Relaxed structures: P3121 B2O3(01-11) on P212121 GeF2(011)

2 cells of B2O3(01-11) on 2 of GeF2(011), with [2-1-10] along [100]; the film is strained by +4.8% and +2.0% in the plane and −0.3% along its normal. The learned potential PET-MAD placed the film on the substrate, for up to three pairs of terminations. DFT then relaxed up to 6 Å on each side of the interface, with the rest of the substrate held and the rest of the film rigid, and the same atoms of each slab alone.

The interface (60 B, 80 F, 40 Ge and 90 O atoms), relaxed in r2SCAN+rVV10:
270
Lattice="4.4102 0 0 0 18.8833 0 0 0 51.2" pbc="T T F"
Ge 1.313 5.535 6.638
Ge 1.313 14.977 6.638
F 0.352 3.98 6.674
F 0.352 13.422 6.674
F 1.909 8.499 6.846
F 1.909 17.94 6.846
F 0.213 1.136 7.17
F 0.213 10.577 7.17
Ge 3.218 2.316 7.535
Ge 3.218 11.757 7.535
F 4.376 6.393 7.562
F 4.376 15.834 7.562
Ge 1.007 8.966 8.295
Ge 1.007 18.407 8.295
F 2.07 5.08 8.447
F 2.07 14.521 8.447
F 2.417 0.841 8.709
F 2.417 10.283 8.709
F 4.08 2.845 9.127
F 4.08 12.287 9.127
F 2.612 7.481 9.422
F 2.612 16.923 9.422
Ge 3.391 5.87 9.666
Ge 3.391 15.311 9.666
Ge 1.103 2.68 10.777
Ge 1.103 12.122 10.777
F 0.314 1.006 11.053
F 0.314 10.448 11.053
F 1.893 5.616 11.215
F 1.893 15.058 11.215
F 0.178 7.766 11.567
F 0.178 17.207 11.567
F 4.232 3.471 11.839
F 4.232 12.912 11.839
Ge 3.283 9.053 11.877
Ge 3.283 18.495 11.877
F 2.027 2.182 12.915
Ge 1.078 6.041 12.877
F 2.027 11.623 12.915
Ge 1.078 15.482 12.877
F 2.383 7.328 13.188
F 2.383 16.77 13.188
F 4.098 0.055 13.533
F 4.098 9.497 13.533
F 2.517 4.692 13.664
F 2.517 14.134 13.664
Ge 3.332 3.003 13.954
Ge 3.332 12.445 13.954
Ge 1.127 9.347 15.087
Ge 1.127 18.788 15.087
F 0.312 7.657 15.378
F 0.312 17.099 15.378
F 1.893 2.853 15.508
F 1.893 12.295 15.508
F 0.178 5.021 15.854
F 0.178 14.463 15.854
F 4.232 0.726 16.126
F 4.232 10.168 16.126
Ge 3.283 6.309 16.165
Ge 3.283 15.751 16.165
Ge 1.078 3.296 17.164
F 2.027 8.879 17.203
Ge 1.078 12.738 17.164
F 2.027 18.32 17.203
F 2.383 4.584 17.475
F 2.383 14.025 17.475
F 4.098 6.752 17.821
F 4.098 16.194 17.821
F 2.517 1.948 17.951
F 2.517 11.39 17.951
Ge 3.332 0.259 18.242
Ge 3.332 9.7 18.242
Ge 1.127 6.602 19.374
Ge 1.127 16.044 19.374
F 0.312 4.913 19.665
F 0.312 14.354 19.665
F 1.893 0.109 19.795
F 1.893 9.55 19.795
F 0.178 2.277 20.141
F 0.178 11.719 20.141
F 4.232 7.424 20.413
F 4.232 16.865 20.413
Ge 3.283 3.565 20.452
Ge 3.283 13.006 20.452
Ge 1.078 0.552 21.451
F 2.027 6.135 21.49
Ge 1.078 9.994 21.451
F 2.027 15.576 21.49
F 2.376 11.274 21.743
F 2.379 1.837 21.753
F 4.109 4.006 22.102
F 4.147 13.428 22.109
F 2.519 8.645 22.213
F 2.498 18.054 22.248
Ge 3.277 6.962 22.552
Ge 3.303 16.399 22.556
Ge 1.136 3.71 23.594
Ge 1.206 13.312 23.591
F 0.383 2.085 23.822
F 1.759 6.862 23.998
F 0.403 11.737 24.125
F 1.951 16.351 24.233
F 0.171 8.958 24.538
F 0.138 18.285 24.625
F 4.181 4.447 24.748
F 0.103 14.232 24.735
Ge 3.165 10.119 24.942
Ge 3.122 0.7 25.044
Ge 1.016 7.231 25.693
F 2.04 3.197 25.795
Ge 0.924 16.815 25.793
F 2.658 12.731 25.932
F 2.396 8.438 26.002
F 2.453 5.697 26.214
F 2.319 18.035 26.194
F 4.021 1.252 26.486
Ge 3.386 4.135 26.591
F 3.953 10.522 26.568
Ge 4.261 12.827 26.743
F 1.845 14.877 27.329
O 3.52 15.965 28.445
O 1.341 6.605 28.487
O 3.387 13.53 28.499
B 2.59 14.9 28.516
O 1.583 4.253 28.763
B 0.858 5.417 28.948
O 2.666 8.464 28.964
O 0.512 17.735 28.956
B 0.948 0.077 29.313
O 2.314 0.277 29.264
B 3.132 9.682 29.335
B 1.895 7.465 29.418
O 0.089 9.827 29.364
B 4.082 16.744 29.392
O 0.111 1.141 29.603
B 3.153 1.286 29.596
O 2.293 10.746 29.567
B 0.916 10.891 29.566
O 4.151 5.394 29.743
B 3.809 13.016 29.708
O 1.74 14.893 29.669
O 0.459 12.154 29.766
B 1.694 3.431 29.874
O 2.697 2.536 29.955
O 1.67 7.148 30.735
O 3.829 16.532 30.735
B 2.179 14.368 30.828
B 4.35 4.7 30.911
O 3.236 13.46 30.868
O 0.928 3.74 30.982
B 2.272 7.517 31.907
O 3.302 8.416 31.863
B 0.044 16.912 31.884
O 1.071 17.828 31.856
O 3.592 5.045 31.983
O 1.511 14.678 31.982
O 2.74 0.468 32.434
O 0.566 9.925 32.449
O 2.396 11.316 32.82
B 1.752 18.492 32.84
B 3.209 1.65 32.938
O 0.164 1.831 32.906
B 3.982 9.08 32.853
B 1.03 11.136 32.893
O 1.732 7.006 33.054
O 3.923 16.444 33.063
B 1.006 2.856 33.25
O 0.19 12.167 33.226
B 3.232 12.339 33.204
O 2.374 2.684 33.293
B 3.908 4.857 33.311
B 1.76 14.376 33.289
O 0.558 4.084 33.698
O 2.763 13.526 33.698
B 2.2 6.472 34.222
O 3.71 8.789 34.164
B 4.405 15.913 34.222
O 1.505 18.23 34.164
O 3.256 5.593 34.263
O 1.051 15.035 34.263
O 3.244 0.572 35.264
B 4.394 9.135 35.306
O 1.039 10.014 35.264
B 2.189 18.576 35.306
O 1.516 6.81 35.367
O 3.721 16.251 35.367
O 0.539 2.083 35.84
O 2.744 11.524 35.84
B 3.951 1.237 36.239
B 1.746 10.679 36.239
B 1.013 3.295 36.301
O 2.377 3.482 36.256
B 3.218 12.737 36.301
O 0.172 12.924 36.256
O 3.891 8.627 36.468
O 1.686 18.069 36.468
B 3.219 4.497 36.635
B 1.014 13.939 36.635
O 0.172 4.311 36.681
B 1.762 6.555 36.689
O 2.377 13.753 36.681
B 3.968 15.997 36.689
O 2.763 5.716 37.094
O 0.558 15.158 37.094
O 3.71 0.979 37.56
B 4.405 8.104 37.618
O 1.505 10.421 37.56
B 2.2 17.546 37.618
O 1.051 7.226 37.658
O 3.256 16.667 37.658
B 4.394 1.325 38.702
O 1.039 2.204 38.66
B 2.189 10.767 38.702
O 3.244 11.646 38.66
O 3.721 8.442 38.763
O 1.516 17.883 38.763
O 2.744 3.715 39.235
O 0.539 13.156 39.235
B 1.746 2.87 39.635
B 3.951 12.311 39.635
B 3.218 4.927 39.697
O 0.172 5.114 39.652
B 1.013 14.369 39.697
O 2.377 14.556 39.652
O 3.935 0.799 39.882
O 1.73 10.24 39.882
O 2.378 5.956 40.041
B 1.017 6.132 40.008
O 0.173 15.398 40.041
B 3.222 15.574 40.008
B 3.982 8.171 40.078
B 1.776 17.612 40.078
O 0.559 7.327 40.493
O 2.764 16.769 40.493
B 0.078 0.303 41.04
O 1.473 2.616 40.951
B 2.283 9.745 41.04
O 3.679 12.057 40.951
O 3.311 8.843 41.061
O 1.105 18.285 41.061
O 3.176 3.979 41.915
O 0.971 13.421 41.915
B 2.207 3.006 42.029
B 0.001 12.448 42.029
O 3.91 0.668 42.222
O 1.705 10.11 42.222
O 0.533 5.217 42.856
O 2.738 14.658 42.856
B 3.918 4.343 43.025
B 1.713 13.785 43.025
O 1.999 2.378 43.22
O 4.204 11.82 43.22
B 0.994 6.423 43.296
O 2.366 6.561 43.335
B 3.2 15.865 43.296
O 0.161 16.003 43.335
B 4.173 0.399 43.553
B 3.207 7.616 43.614
B 1.968 9.84 43.553
B 1.002 17.058 43.614
O 0.16 7.436 43.664
O 2.365 16.877 43.664
B 3.118 2.42 44.032
O 2.752 8.832 43.982
B 0.913 11.862 44.032
O 0.547 18.274 43.982
O 3.776 3.626 44.186
O 1.571 13.068 44.186
O 3.673 1.271 44.491
O 1.468 10.712 44.491

The strained slab of P3121 B2O3(01-11) alone (60 B and 90 O atoms), relaxed in r2SCAN+rVV10:
150
Lattice="4.4102 0 0 0 18.8833 0 0 0 30.24" pbc="T T F"
O 1.46 6.485 7.103
O 3.664 15.926 7.103
O 1.57 4.128 7.412
O 3.776 13.569 7.413
B 0.909 5.332 7.566
O 2.749 8.372 7.592
B 3.114 14.773 7.566
O 0.543 17.814 7.592
O 2.37 0.316 7.945
O 0.166 9.759 7.944
B 1.003 0.138 7.986
B 1.974 7.359 8.029
B 3.209 9.58 7.986
B 4.178 16.8 8.029
O 0.166 1.191 8.289
B 3.203 1.328 8.314
O 2.373 10.634 8.288
B 0.999 10.77 8.313
O 4.196 5.372 8.372
O 1.991 14.814 8.373
B 1.719 3.416 8.573
B 3.925 12.857 8.574
O 2.742 2.54 8.737
O 0.538 11.981 8.737
O 1.718 7.092 9.361
O 3.922 16.532 9.361
B 4.394 4.732 9.563
B 2.189 14.174 9.564
O 0.974 3.778 9.681
O 3.18 13.22 9.682
B 2.295 7.474 10.538
O 3.321 8.382 10.508
B 0.089 16.915 10.538
O 1.116 17.823 10.509
O 3.636 5.096 10.633
O 1.431 14.538 10.633
O 2.768 0.466 11.098
O 0.563 9.907 11.097
O 0.191 1.83 11.54
B 3.985 9.055 11.499
O 2.396 11.271 11.539
B 1.78 18.497 11.499
B 3.237 1.661 11.578
B 1.031 11.102 11.577
O 1.742 6.991 11.698
O 3.947 16.432 11.698
O 2.4 2.69 11.931
B 1.03 2.865 11.873
O 0.194 12.131 11.93
B 3.235 12.306 11.872
B 3.933 4.87 11.956
B 1.728 14.312 11.956
O 0.564 4.073 12.348
O 2.769 13.514 12.348
O 3.716 8.777 12.813
O 1.511 18.219 12.813
O 3.262 5.582 12.912
B 2.206 6.46 12.871
O 1.057 15.024 12.912
B 0.001 15.902 12.871
O 3.25 0.561 13.914
O 1.045 10.002 13.914
O 1.522 6.798 14.017
B 4.4 9.123 13.955
O 3.727 16.24 14.017
B 2.195 18.565 13.955
O 0.545 2.071 14.489
O 2.75 11.513 14.489
B 3.957 1.226 14.889
O 2.383 3.471 14.905
B 1.752 10.668 14.889
O 0.178 12.913 14.905
B 1.019 3.284 14.951
B 3.224 12.725 14.951
O 3.897 8.616 15.117
O 1.692 18.057 15.117
O 0.178 4.3 15.331
B 3.225 4.486 15.284
B 1.768 6.544 15.338
O 2.383 13.742 15.331
B 1.02 13.928 15.284
B 3.974 15.985 15.338
O 2.769 5.705 15.743
O 0.564 15.146 15.743
O 3.716 0.968 16.209
O 1.511 10.41 16.209
O 1.057 7.214 16.308
B 0.001 8.092 16.267
O 3.262 16.656 16.308
B 2.206 17.534 16.267
O 1.045 2.193 17.309
O 3.25 11.634 17.309
B 4.4 1.314 17.351
O 3.727 8.431 17.412
B 2.195 10.755 17.351
O 1.522 17.872 17.412
O 2.75 3.703 17.885
O 0.545 13.145 17.885
B 1.752 2.858 18.284
B 3.224 4.916 18.346
O 0.178 5.103 18.301
B 3.957 12.3 18.284
B 1.019 14.357 18.346
O 2.383 14.545 18.301
O 3.941 0.787 18.532
O 1.736 10.229 18.532
O 2.384 5.945 18.69
B 1.023 6.121 18.658
B 3.987 8.159 18.727
O 0.179 15.386 18.69
B 3.228 15.562 18.658
B 1.782 17.601 18.727
O 0.565 7.316 19.142
O 2.77 16.758 19.142
O 1.479 2.604 19.6
O 3.684 12.046 19.6
B 0.084 0.292 19.69
O 3.317 8.832 19.71
B 2.289 9.733 19.69
O 1.111 18.273 19.71
O 3.182 3.968 20.564
O 0.977 13.409 20.564
B 2.213 2.995 20.678
B 0.007 12.436 20.678
O 3.916 0.657 20.871
O 1.711 10.098 20.871
O 0.539 5.205 21.506
O 2.744 14.647 21.506
B 3.924 4.332 21.674
B 1.719 13.774 21.674
O 2.005 2.367 21.87
B 1 6.412 21.945
O 4.21 11.808 21.87
B 3.206 15.854 21.945
O 2.372 6.55 21.984
O 0.167 15.991 21.984
B 4.179 0.387 22.202
B 1.974 9.829 22.202
O 0.166 7.424 22.313
B 3.213 7.605 22.263
O 2.372 16.866 22.313
B 1.008 17.047 22.263
O 2.758 8.821 22.631
O 0.553 18.263 22.631
B 3.124 2.409 22.681
B 0.918 11.85 22.681
O 3.782 3.615 22.835
O 1.577 13.056 22.835
O 3.679 1.259 23.14
O 1.474 10.701 23.14
